Relaxed structures from a DFT study of a single Mo adatom on Mo(110) with Si in a quarter of its top layer

They can include metastable forms and reference structures, such as a clean host or a free molecule. Learned potentials proposed many of the starting structures, and made any amorphous part.

A clean slab (Mo60Si4), relaxed in r2SCAN+rVV10 with the first 32 atoms held:
64
Lattice="10.8887 0 0 -3.6296 10.266 0 0 0 22.2" pbc="T T F"
Mo 0 0 2
Mo 2.722 0 2
Mo 5.444 0 2
Mo 8.166 0 2
Mo -0.907 2.567 2
Mo 1.815 2.567 2
Mo 4.537 2.567 2
Mo 7.259 2.567 2
Mo -1.815 5.133 2
Mo 0.907 5.133 2
Mo 3.63 5.133 2
Mo 6.352 5.133 2
Mo -2.722 7.699 2
Mo 0 7.699 2
Mo 2.722 7.699 2
Mo 5.444 7.699 2
Mo 0.907 1.283 4.223
Mo 3.63 1.283 4.223
Mo 6.352 1.283 4.223
Mo 9.074 1.283 4.223
Mo 0 3.85 4.223
Mo 2.722 3.85 4.223
Mo 5.444 3.85 4.223
Mo 8.166 3.85 4.223
Mo -0.907 6.416 4.223
Mo 1.815 6.416 4.223
Mo 4.537 6.416 4.223
Mo 7.259 6.416 4.223
Mo -1.815 8.983 4.223
Mo 0.907 8.983 4.223
Mo 3.63 8.983 4.223
Mo 6.352 8.983 4.223
Mo 1.823 2.578 6.434
Mo 7.268 2.578 6.434
Mo 3.621 5.121 6.434
Mo 9.066 5.121 6.434
Mo 0.009 7.711 6.434
Mo 5.453 7.711 6.434
Mo 1.806 10.254 6.434
Mo 7.251 10.254 6.434
Mo 2.671 0.036 6.483
Mo 8.116 0.036 6.483
Mo -0.857 2.531 6.483
Mo 4.588 2.531 6.483
Mo 0.857 5.169 6.483
Mo 6.301 5.169 6.483
Mo -2.671 7.663 6.483
Mo 2.773 7.663 6.483
Mo 2.722 3.85 8.534
Mo 8.166 3.85 8.534
Mo 0.907 8.983 8.534
Mo 6.352 8.983 8.534
Si 0.907 1.283 8.61
Mo 3.63 1.283 8.578
Si 6.352 1.283 8.61
Mo 9.074 1.283 8.578
Mo 0 3.85 8.578
Mo 5.444 3.85 8.578
Si -0.907 6.416 8.61
Mo 1.815 6.416 8.578
Si 4.537 6.416 8.61
Mo 7.259 6.416 8.578
Mo -1.815 8.983 8.578
Mo 3.63 8.983 8.578

A clean slab (Mo60Si4), relaxed in PBEsol with the first 32 atoms held:
64
Lattice="10.8412 0 0 -3.6138 10.2212 0 0 0 22.1032" pbc="T T F"
Mo 0 0 1.991
Mo 2.71 0 1.991
Mo 5.421 0 1.991
Mo 8.131 0 1.991
Mo -0.903 2.555 1.991
Mo 1.807 2.555 1.991
Mo 4.517 2.555 1.991
Mo 7.228 2.555 1.991
Mo -1.807 5.111 1.991
Mo 0.903 5.111 1.991
Mo 3.614 5.111 1.991
Mo 6.324 5.111 1.991
Mo -2.71 7.666 1.991
Mo 0 7.666 1.991
Mo 2.71 7.666 1.991
Mo 5.421 7.666 1.991
Mo 0.903 1.278 4.204
Mo 3.614 1.278 4.204
Mo 6.324 1.278 4.204
Mo 9.034 1.278 4.204
Mo 0 3.833 4.204
Mo 2.71 3.833 4.204
Mo 5.421 3.833 4.204
Mo 8.131 3.833 4.204
Mo -0.903 6.388 4.204
Mo 1.807 6.388 4.204
Mo 4.517 6.388 4.204
Mo 7.228 6.388 4.204
Mo -1.807 8.944 4.204
Mo 0.903 8.944 4.204
Mo 3.614 8.944 4.204
Mo 6.324 8.944 4.204
Mo 2.663 0.033 6.447
Mo 8.084 0.033 6.447
Mo -0.856 2.522 6.447
Mo 4.564 2.522 6.447
Mo 1.814 2.565 6.403
Mo 7.234 2.565 6.403
Mo 0.856 5.144 6.447
Mo 3.607 5.101 6.403
Mo 6.277 5.144 6.447
Mo 9.027 5.101 6.403
Mo -2.663 7.633 6.447
Mo 2.757 7.633 6.447
Mo 0.007 7.676 6.403
Mo 5.427 7.676 6.403
Mo 1.8 10.211 6.403
Mo 7.221 10.211 6.403
Mo 3.614 1.278 8.532
Mo 9.034 1.278 8.532
Mo 0 3.833 8.532
Mo 2.71 3.833 8.491
Mo 5.421 3.833 8.532
Mo 8.131 3.833 8.491
Mo 1.807 6.388 8.532
Mo 7.228 6.388 8.532
Mo -1.807 8.944 8.532
Mo 0.903 8.944 8.491
Mo 3.614 8.944 8.532
Mo 6.324 8.944 8.491
Si 0.903 1.278 8.579
Si 6.324 1.278 8.579
Si -0.903 6.388 8.579
Si 4.517 6.388 8.579

A clean slab (Mo60Si4), relaxed in RPBE with the first 32 atoms held:
64
Lattice="10.9981 0 0 -3.666 10.3691 0 0 0 22.4231" pbc="T T F"
Mo 0 0 2.02
Mo 2.749 0 2.02
Mo 5.499 0 2.02
Mo 8.249 0 2.02
Mo -0.916 2.592 2.02
Mo 1.833 2.592 2.02
Mo 4.583 2.592 2.02
Mo 7.332 2.592 2.02
Mo -1.833 5.185 2.02
Mo 0.916 5.185 2.02
Mo 3.666 5.185 2.02
Mo 6.416 5.185 2.02
Mo -2.749 7.777 2.02
Mo 0 7.777 2.02
Mo 2.75 7.777 2.02
Mo 5.499 7.777 2.02
Mo 0.916 1.296 4.265
Mo 3.666 1.296 4.265
Mo 6.416 1.296 4.265
Mo 9.165 1.296 4.265
Mo 0 3.888 4.265
Mo 2.749 3.888 4.265
Mo 5.499 3.888 4.265
Mo 8.249 3.888 4.265
Mo -0.916 6.481 4.265
Mo 1.833 6.481 4.265
Mo 4.582 6.481 4.265
Mo 7.332 6.481 4.265
Mo -1.833 9.073 4.265
Mo 0.916 9.073 4.265
Mo 3.666 9.073 4.265
Mo 6.416 9.073 4.265
Mo 2.697 0.037 6.547
Mo 8.197 0.037 6.547
Mo -0.864 2.555 6.547
Mo 1.841 2.604 6.498
Mo 4.635 2.555 6.547
Mo 7.34 2.604 6.498
Mo 0.864 5.221 6.547
Mo 3.658 5.173 6.498
Mo 6.364 5.221 6.547
Mo 9.157 5.173 6.498
Mo -2.697 7.74 6.547
Mo 2.802 7.74 6.547
Mo 0.008 7.788 6.498
Mo 5.507 7.788 6.498
Mo 1.825 10.358 6.498
Mo 7.324 10.358 6.498
Mo 2.749 3.888 8.608
Mo 8.249 3.888 8.608
Mo 0.916 9.073 8.608
Mo 6.416 9.073 8.608
Si 0.916 1.296 8.7
Mo 3.666 1.296 8.655
Si 6.416 1.296 8.7
Mo 9.165 1.296 8.655
Mo 0 3.888 8.655
Mo 5.499 3.888 8.655
Si -0.916 6.481 8.7
Mo 1.833 6.481 8.655
Si 4.582 6.481 8.7
Mo 7.332 6.481 8.655
Mo -1.833 9.073 8.655
Mo 3.666 9.073 8.655
